Relaxed structures from a DFT study of Sn on Ge's site at the 90° Shockley partial in Ge (Fd-3m)

They can include metastable forms and reference structures, such as a clean host or a free molecule. Learned potentials proposed many of the starting structures, and made any amorphous part.

The defect in the dipole's cell (Ge575Sn), relaxed in r2SCAN:
576
Lattice="19.6666 -19.7399 -0.006 21.9507 19.7399 -0.0039 0 0 16.0607" pbc="T T T"
Ge 24.106 -13.557 0.039
Ge 19.501 -12.733 0.039
Ge 26.372 -12.687 0.027
Ge 12.456 -10.277 0.036
Ge 19.465 -10.271 -0.006
Ge 14.795 -9.446 -0.001
Ge 32.08 6.053 0.046
Ge 27.412 9.461 -0.002
Ge 29.747 10.308 0.041
Ge 15.837 12.699 0.031
Ge 22.711 12.746 0.04
Ge 18.105 13.565 0.044
Ge 25.022 13.569 0.05
Ge 21.94 -16.854 0.102
Ge 17.31 -16.016 0.103
Ge 17.19 -13.555 0.051
Ge 7.795 -6.933 0.061
Ge 10.13 -6.035 0.052
Ge 10.118 -3.513 0.073
Ge 33.17 -3.03 0.115
Ge 5.274 -2.866 0.117
Ge 36.962 2.88 0.122
Ge 9.04 3.031 0.115
Ge 32.098 3.526 0.096
Ge 4.542 3.731 0.101
Ge 34.411 6.958 0.054
Ge 18.006 16.017 0.103
Ge 24.919 16.03 0.096
Ge 20.275 16.865 0.106
Ge 39.633 -0.414 0.2
Ge 2.586 0.425 0.205
Ge 4.94 -0.406 0.27
Ge 37.28 0.417 0.268
Ge 9.485 0.653 0.549
Ge 32.724 -0.657 0.556
Ge 30.344 -0.659 1.484
Ge 11.86 0.669 1.491
Ge 16.443 -0.414 1.762
Ge 23.397 -0.404 1.821
Ge 18.803 0.414 1.824
Ge 25.758 0.425 1.759
Ge 29.776 -10.224 1.933
Ge 32.088 -7.09 1.928
Ge 25.229 -6.986 1.937
Ge 20.665 -6.16 1.94
Ge 27.529 -6.183 1.913
Ge 20.774 -3.699 1.897
Ge 27.587 -3.744 1.872
Ge 13.727 -3.627 1.898
Ge 29.9 -3.04 1.857
Ge 16.13 -2.862 1.89
Ge 23.107 -2.856 1.884
Ge 19.092 2.867 1.888
Ge 26.072 2.874 1.886
Ge 12.305 3.05 1.862
Ge 28.478 3.639 1.89
Ge 21.423 3.71 1.9
Ge 14.617 3.755 1.874
Ge 14.677 6.194 1.916
Ge 21.54 6.172 1.94
Ge 16.978 6.998 1.939
Ge 10.121 7.102 1.935
Ge 12.433 10.236 1.939
Ge 22.959 -12.728 2.041
Ge 15.972 -10.27 2.012
Ge 22.919 -10.273 1.993
Ge 18.302 -9.452 1.996
Ge 11.288 -9.419 2.045
Ge 25.209 -9.431 1.979
Ge 18.334 -6.987 1.951
Ge 11.302 -6.909 2.046
Ge 34.361 -6.251 2.041
Ge 13.662 -6.112 1.959
Ge 28.544 6.125 1.955
Ge 7.851 6.258 2.046
Ge 30.904 6.923 2.041
Ge 23.87 6.999 1.951
Ge 16.999 9.443 1.982
Ge 30.918 9.435 2.042
Ge 23.905 9.465 1.996
Ge 19.29 10.285 1.995
Ge 26.235 10.282 2.01
Ge 19.253 12.74 2.044
Ge 18.495 -16.846 2.116
Ge 20.782 -16.015 2.104
Ge 13.673 -13.586 2.07
Ge 20.666 -13.559 2.053
Ge 15.999 -12.743 2.052
Ge 6.584 -6.137 2.073
Ge 34.302 -3.821 2.108
Ge 6.505 -3.664 2.112
Ge 36.522 -2.887 2.113
Ge 8.824 -2.765 2.121
Ge 33.385 2.778 2.131
Ge 5.691 2.898 2.119
Ge 35.708 3.678 2.104
Ge 7.911 3.827 2.111
Ge 26.211 12.756 2.051
Ge 21.546 13.572 2.054
Ge 21.439 16.028 2.105
Ge 23.729 16.859 2.113
Ge 1.475 -0.417 2.207
Ge 40.745 0.429 2.2
Ge 36.164 -0.434 2.297
Ge 6.05 0.447 2.301
Ge 8.43 -0.322 2.486
Ge 33.781 0.332 2.485
Ge 12.925 -0.31 3.573
Ge 29.28 0.32 3.569
Ge 26.879 -0.414 3.741
Ge 15.323 0.426 3.744
Ge 19.924 -0.418 3.836
Ge 22.277 0.429 3.835
Ge 28.63 -9.442 3.943
Ge 28.631 -7.024 3.925
Ge 30.947 -6.324 3.924
Ge 24.116 -6.145 3.939
Ge 30.95 -3.922 3.89
Ge 17.28 -3.697 3.904
Ge 24.219 -3.686 3.895
Ge 19.641 -2.872 3.9
Ge 26.537 -2.86 3.871
Ge 12.557 -2.76 3.897
Ge 29.648 2.771 3.891
Ge 15.664 2.872 3.874
Ge 22.561 2.883 3.899
Ge 17.981 3.698 3.897
Ge 24.923 3.708 3.901
Ge 11.257 3.934 3.895
Ge 18.089 6.156 3.942
Ge 11.262 6.335 3.93
Ge 13.577 7.036 3.929
Ge 13.579 9.454 3.948
Ge 26.373 -12.687 4.042
Ge 19.464 -10.272 4.009
Ge 26.34 -10.253 3.991
Ge 14.795 -9.447 4.015
Ge 21.775 -9.444 3.995
Ge 14.824 -6.962 3.971
Ge 21.805 -6.984 3.952
Ge 17.178 -6.163 3.954
Ge 25.028 6.175 3.952
Ge 20.399 6.996 3.952
Ge 27.382 6.974 3.968
Ge 20.433 9.456 3.997
Ge 27.413 9.459 4.012
Ge 15.87 10.263 3.995
Ge 22.743 10.285 4.009
Ge 29.752 10.293 4.048
Ge 15.839 12.695 4.048
Ge 21.947 -16.853 4.117
Ge 17.297 -16.018 4.11
Ge 17.189 -13.557 4.066
Ge 24.107 -13.556 4.055
Ge 19.5 -12.734 4.053
Ge 12.455 -10.28 4.051
Ge 7.797 -6.941 4.072
Ge 10.13 -6.038 4.066
Ge 10.118 -3.515 4.088
Ge 33.169 -3.021 4.124
Ge 5.274 -2.863 4.132
Ge 36.941 2.879 4.125
Ge 9.039 3.031 4.131
Ge 32.09 3.529 4.084
Ge 4.546 3.732 4.117
Ge 32.077 6.052 4.062
Ge 34.41 6.955 4.067
Ge 22.711 12.747 4.054
Ge 18.104 13.568 4.058
Ge 25.022 13.569 4.064
Ge 18.003 16.021 4.116
Ge 24.919 16.031 4.111
Ge 20.273 16.866 4.121
Ge 39.629 -0.412 4.213
Ge 2.588 0.426 4.22
Ge 4.941 -0.404 4.286
Ge 37.274 0.419 4.281
Ge 32.725 -0.643 4.561
Ge 9.485 0.653 4.564
Ge 30.347 -0.658 5.501
Ge 11.86 0.669 5.506
Ge 16.443 -0.414 5.776
Ge 23.396 -0.404 5.836
Ge 18.803 0.414 5.837
Ge 25.757 0.424 5.773
Ge 29.776 -10.224 5.948
Ge 32.088 -7.091 5.943
Ge 27.529 -6.183 5.928
Ge 20.774 -3.699 5.912
Ge 27.587 -3.743 5.887
Ge 13.728 -3.627 5.913
Ge 29.901 -3.039 5.873
Ge 16.13 -2.862 5.905
Ge 23.107 -2.856 5.899
Ge 19.092 2.867 5.899
Ge 26.071 2.874 5.902
Ge 12.305 3.05 5.877
Ge 28.477 3.639 5.908
Ge 21.423 3.71 5.907
Ge 14.617 3.755 5.89
Ge 14.677 6.194 5.932
Ge 10.121 7.102 5.95
Ge 15.972 -10.27 6.027
Ge 22.919 -10.273 6.008
Ge 18.302 -9.452 6.011
Ge 25.209 -9.431 5.994
Ge 18.334 -6.987 5.966
Ge 25.229 -6.986 5.952
Ge 20.664 -6.16 5.955
Ge 13.662 -6.112 5.974
Ge 28.544 6.124 5.971
Ge 21.54 6.172 5.954
Ge 16.978 6.998 5.955
Ge 23.87 7 5.964
Ge 17 9.442 5.999
Ge 23.905 9.465 6.01
Ge 12.433 10.235 5.953
Ge 19.29 10.285 6.01
Ge 26.235 10.283 6.024
Ge 18.495 -16.847 6.121
Ge 20.782 -16.015 6.114
Ge 13.673 -13.585 6.084
Ge 20.666 -13.559 6.067
Ge 15.999 -12.743 6.067
Ge 22.958 -12.728 6.056
Ge 11.288 -9.419 6.06
Ge 11.302 -6.909 6.061
Ge 34.36 -6.249 6.054
Ge 6.584 -6.138 6.083
Ge 34.3 -3.819 6.117
Ge 6.505 -3.664 6.124
Ge 36.521 -2.886 6.128
Ge 8.825 -2.764 6.135
Ge 33.386 2.777 6.113
Ge 5.69 2.898 6.136
Ge 35.708 3.679 6.118
Ge 7.911 3.827 6.127
Ge 7.851 6.258 6.062
Ge 30.904 6.923 6.058
Ge 30.918 9.435 6.057
Ge 19.254 12.74 6.058
Ge 26.211 12.756 6.065
Ge 21.546 13.572 6.069
Ge 21.439 16.028 6.119
Ge 23.729 16.859 6.127
Ge 1.475 -0.417 6.22
Ge 40.745 0.429 6.212
Ge 36.163 -0.433 6.312
Ge 6.05 0.447 6.317
Ge 8.43 -0.322 6.502
Ge 33.781 0.334 6.497
Ge 12.926 -0.309 7.588
Ge 29.276 0.318 7.583
Ge 26.876 -0.416 7.756
Ge 15.324 0.426 7.759
Ge 22.273 0.428 7.848
Ge 28.629 -7.026 7.94
Ge 30.945 -6.327 7.939
Ge 30.947 -3.927 7.905
Ge 17.28 -3.697 7.919
Ge 24.218 -3.686 7.911
Ge 19.639 -2.873 7.915
Ge 26.536 -2.862 7.886
Ge 12.558 -2.758 7.912
Ge 19.922 -0.418 7.85
Ge 29.648 2.768 7.907
Ge 15.667 2.872 7.889
Ge 22.551 2.883 7.909
Ge 17.985 3.697 7.912
Ge 24.906 3.71 7.907
Ge 11.257 3.934 7.911
Ge 11.262 6.335 7.946
Ge 13.577 7.036 7.944
Ge 19.465 -10.272 8.023
Ge 26.339 -10.254 8.006
Ge 14.795 -9.446 8.03
Ge 21.776 -9.444 8.01
Ge 28.629 -9.444 7.958
Ge 14.824 -6.961 7.986
Ge 21.805 -6.984 7.967
Ge 17.178 -6.163 7.969
Ge 24.116 -6.145 7.954
Ge 18.09 6.156 7.957
Ge 25.025 6.176 7.965
Ge 20.4 6.995 7.967
Ge 27.381 6.975 7.982
Ge 13.579 9.455 7.964
Ge 20.433 9.456 8.012
Ge 27.412 9.461 8.026
Ge 15.869 10.265 8.011
Ge 22.744 10.285 8.023
Ge 21.94 -16.854 8.133
Ge 17.31 -16.016 8.118
Ge 17.19 -13.555 8.08
Ge 24.106 -13.557 8.07
Ge 19.501 -12.733 8.068
Ge 26.372 -12.688 8.058
Ge 12.456 -10.278 8.066
Ge 7.796 -6.933 8.083
Ge 10.13 -6.035 8.08
Ge 10.118 -3.513 8.102
Ge 33.167 -3.028 8.135
Ge 5.274 -2.866 8.147
Ge 36.962 2.881 8.129
Ge 9.04 3.031 8.146
Ge 32.097 3.525 8.071
Ge 4.542 3.731 8.133
Ge 32.079 6.052 8.079
Ge 34.411 6.957 8.081
Ge 29.747 10.307 8.056
Ge 15.837 12.699 8.063
Ge 22.711 12.746 8.069
Ge 18.105 13.566 8.071
Ge 25.022 13.569 8.079
Ge 18.006 16.018 8.127
Ge 24.919 16.03 8.126
Ge 20.275 16.865 8.135
Ge 39.633 -0.413 8.225
Ge 2.586 0.425 8.235
Ge 4.94 -0.406 8.301
Ge 37.281 0.419 8.292
Ge 32.721 -0.653 8.57
Ge 9.486 0.653 8.58
Ge 30.34 -0.661 9.515
Ge 11.861 0.669 9.521
Ge 16.444 -0.413 9.791
Ge 23.391 -0.405 9.849
Ge 25.749 0.422 9.786
Ge 27.528 -6.185 9.943
Ge 20.772 -3.699 9.926
Ge 27.585 -3.746 9.902
Ge 13.728 -3.625 9.928
Ge 29.9 -3.042 9.887
Ge 16.131 -2.861 9.92
Ge 23.104 -2.857 9.914
Ge 18.804 0.415 9.853
Ge 19.095 2.867 9.916
Ge 26.047 2.874 9.904
Ge 12.306 3.05 9.893
Ge 28.439 3.64 9.903
Ge 21.426 3.71 9.925
Ge 14.618 3.756 9.905
Ge 14.678 6.195 9.947
Ge 15.973 -10.268 10.042
Ge 22.918 -10.274 10.023
Ge 29.776 -10.223 9.964
Ge 18.302 -9.452 10.026
Ge 25.208 -9.432 10.009
Ge 32.088 -7.089 9.959
Ge 18.334 -6.986 9.981
Ge 25.228 -6.988 9.967
Ge 20.664 -6.161 9.97
Ge 13.663 -6.109 9.989
Ge 33.452 2.737 10.047
Ge 28.541 6.127 9.986
Ge 21.54 6.172 9.969
Ge 16.978 6.998 9.97
Ge 23.87 6.999 9.979
Ge 10.121 7.102 9.965
Ge 17 9.443 10.013
Ge 23.906 9.464 10.026
Ge 12.433 10.237 9.969
Ge 19.291 10.284 10.025
Ge 26.235 10.283 10.039
Ge 18.486 -16.847 10.141
Ge 20.775 -16.016 10.132
Ge 13.672 -13.582 10.098
Ge 20.665 -13.56 10.083
Ge 15.998 -12.742 10.082
Ge 22.957 -12.73 10.071
Ge 11.289 -9.414 10.074
Ge 11.303 -6.905 10.075
Ge 34.359 -6.245 10.07
Ge 6.585 -6.14 10.1
Ge 34.299 -3.813 10.135
Ge 6.505 -3.666 10.14
Ge 36.528 -2.895 10.141
Ge 35.736 3.681 10.116
Ge 7.91 3.827 10.142
Ge 7.85 6.258 10.077
Ge 30.896 6.954 10.059
Ge 30.913 9.455 10.061
Ge 19.254 12.74 10.073
Ge 26.212 12.757 10.081
Ge 21.546 13.571 10.084
Ge 21.439 16.028 10.134
Ge 23.729 16.859 10.142
Ge 8.825 -2.765 10.15
Ge 1.473 -0.417 10.236
Ge 40.742 0.428 10.228
Ge 5.689 2.898 10.151
Ge 36.179 -0.446 10.322
Ge 6.05 0.446 10.332
Ge 8.429 -0.322 10.517
Ge 33.806 0.312 10.49
Ge 12.927 -0.309 11.604
Ge 29.238 0.285 11.598
Ge 26.851 -0.435 11.771
Ge 15.325 0.426 11.774
Ge 30.953 -3.918 11.921
Ge 17.282 -3.694 11.934
Ge 24.209 -3.694 11.926
Ge 19.641 -2.871 11.931
Ge 26.524 -2.875 11.901
Ge 12.558 -2.759 11.927
Ge 19.924 -0.417 11.867
Ge 22.276 0.429 11.866
Ge 29.513 2.727 11.914
Ge 15.667 2.872 11.904
Ge 22.558 2.884 11.929
Ge 17.985 3.697 11.928
Ge 24.917 3.709 11.931
Ge 11.257 3.934 11.925
Ge 19.463 -10.274 12.039
Ge 26.34 -10.253 12.022
Ge 14.803 -9.434 12.045
Ge 21.773 -9.447 12.026
Ge 28.63 -9.441 11.974
Ge 14.829 -6.953 12.001
Ge 21.802 -6.987 11.983
Ge 28.632 -7.022 11.955
Ge 30.948 -6.32 11.955
Ge 17.181 -6.158 11.984
Ge 24.112 -6.151 11.97
Ge 18.09 6.156 11.972
Ge 25.025 6.175 11.982
Ge 11.262 6.335 11.96
Ge 13.577 7.036 11.959
Ge 20.401 6.995 11.982
Ge 27.378 6.977 11.998
Ge 13.579 9.455 11.979
Ge 20.434 9.456 12.027
Ge 27.412 9.462 12.042
Ge 15.869 10.265 12.025
Ge 22.744 10.284 12.039
Ge 21.94 -16.854 12.148
Ge 17.293 -16.02 12.141
Ge 17.187 -13.558 12.096
Ge 24.106 -13.556 12.085
Ge 19.498 -12.736 12.084
Ge 26.373 -12.687 12.073
Ge 12.467 -10.259 12.082
Ge 7.797 -6.938 12.102
Ge 10.13 -6.037 12.097
Ge 10.118 -3.514 12.118
Sn 32.072 3.508 12.124
Ge 4.542 3.731 12.147
Ge 32.074 6.167 12.093
Ge 34.423 6.986 12.097
Ge 29.751 10.299 12.079
Ge 15.837 12.699 12.077
Ge 22.711 12.746 12.085
Ge 18.106 13.564 12.088
Ge 25.023 13.569 12.095
Ge 18.007 16.016 12.145
Ge 24.919 16.03 12.141
Ge 33.17 -3.008 12.154
Ge 5.274 -2.866 12.162
Ge 39.629 -0.413 12.244
Ge 36.938 2.874 12.157
Ge 9.039 3.031 12.161
Ge 20.274 16.865 12.151
Ge 4.94 -0.406 12.316
Ge 2.585 0.425 12.25
Ge 37.273 0.413 12.312
Ge 32.73 -0.624 12.588
Ge 9.485 0.653 12.595
Ge 30.346 -0.651 13.529
Ge 11.861 0.669 13.536
Ge 16.444 -0.412 13.807
Ge 25.75 0.422 13.807
Ge 20.772 -3.699 13.943
Ge 27.589 -3.742 13.917
Ge 13.728 -3.625 13.944
Ge 29.904 -3.034 13.903
Ge 16.131 -2.861 13.936
Ge 23.104 -2.857 13.931
Ge 23.392 -0.405 13.868
Ge 18.804 0.415 13.869
Ge 19.095 2.867 13.932
Ge 26.046 2.874 13.944
Ge 12.306 3.05 13.907
Ge 21.426 3.71 13.942
Ge 14.618 3.755 13.92
Ge 22.918 -10.274 14.038
Ge 29.776 -10.223 13.979
Ge 18.302 -9.452 14.042
Ge 25.209 -9.431 14.025
Ge 32.088 -7.089 13.974
Ge 18.334 -6.986 13.997
Ge 25.229 -6.986 13.982
Ge 20.664 -6.161 13.986
Ge 27.53 -6.182 13.958
Ge 13.663 -6.11 14.005
Ge 28.439 3.636 13.951
Ge 28.541 6.126 13.999
Ge 14.678 6.195 13.962
Ge 21.54 6.172 13.985
Ge 16.978 6.998 13.985
Ge 23.87 6.999 13.996
Ge 10.121 7.102 13.98
Ge 17 9.443 14.028
Ge 23.906 9.464 14.041
Ge 12.433 10.237 13.984
Ge 19.291 10.284 14.04
Ge 20.776 -16.016 14.146
Ge 13.672 -13.582 14.116
Ge 20.665 -13.56 14.098
Ge 15.998 -12.742 14.097
Ge 22.957 -12.729 14.086
Ge 15.973 -10.268 14.057
Ge 11.289 -9.414 14.092
Ge 11.303 -6.905 14.093
Ge 34.359 -6.244 14.084
Ge 6.585 -6.14 14.116
Ge 34.299 -3.812 14.149
Ge 7.85 6.258 14.092
Ge 30.894 6.956 14.101
Ge 30.911 9.456 14.099
Ge 26.235 10.283 14.055
Ge 19.254 12.739 14.089
Ge 26.211 12.756 14.097
Ge 21.546 13.571 14.099
Ge 21.439 16.028 14.15
Ge 18.486 -16.847 14.158
Ge 6.505 -3.666 14.156
Ge 36.528 -2.896 14.16
Ge 8.825 -2.765 14.166
Ge 40.742 0.429 14.245
Ge 5.689 2.898 14.165
Ge 35.737 3.681 14.17
Ge 7.91 3.827 14.157
Ge 23.729 16.859 14.158
Ge 1.473 -0.417 14.252
Ge 36.175 -0.449 14.348
Ge 6.049 0.446 14.347
Ge 33.455 2.735 14.262
Ge 8.429 -0.323 14.532
Ge 33.799 0.298 14.55
Ge 12.926 -0.309 15.619
Ge 29.278 0.321 15.613
Ge 26.877 -0.415 15.786
Ge 15.324 0.426 15.79
Ge 30.949 -3.924 15.936
Ge 17.28 -3.697 15.95
Ge 24.218 -3.686 15.941
Ge 19.639 -2.873 15.946
Ge 26.537 -2.861 15.916
Ge 12.558 -2.758 15.943
Ge 19.922 -0.418 15.883
Ge 22.274 0.428 15.883
Ge 29.649 2.77 15.934
Ge 15.667 2.872 15.919
Ge 22.551 2.883 15.95
Ge 17.985 3.697 15.943
Ge 11.257 3.934 15.94
Ge 26.339 -10.254 16.037
Ge 21.776 -9.444 16.041
Ge 28.629 -9.443 15.989
Ge 14.824 -6.961 16.017
Ge 21.806 -6.984 15.998
Ge 28.63 -7.025 15.97
Ge 30.945 -6.325 15.97
Ge 17.178 -6.163 15.999
Ge 24.116 -6.145 15.985
Ge 24.906 3.709 15.955
Ge 18.09 6.156 15.987
Ge 25.025 6.176 15.999
Ge 11.262 6.335 15.975
Ge 13.577 7.036 15.974
Ge 20.4 6.995 15.998
Ge 27.381 6.974 16.013
Ge 13.579 9.455 15.993
Ge 20.433 9.456 16.043
Ge 15.869 10.266 16.04
Ge 22.744 10.285 16.054
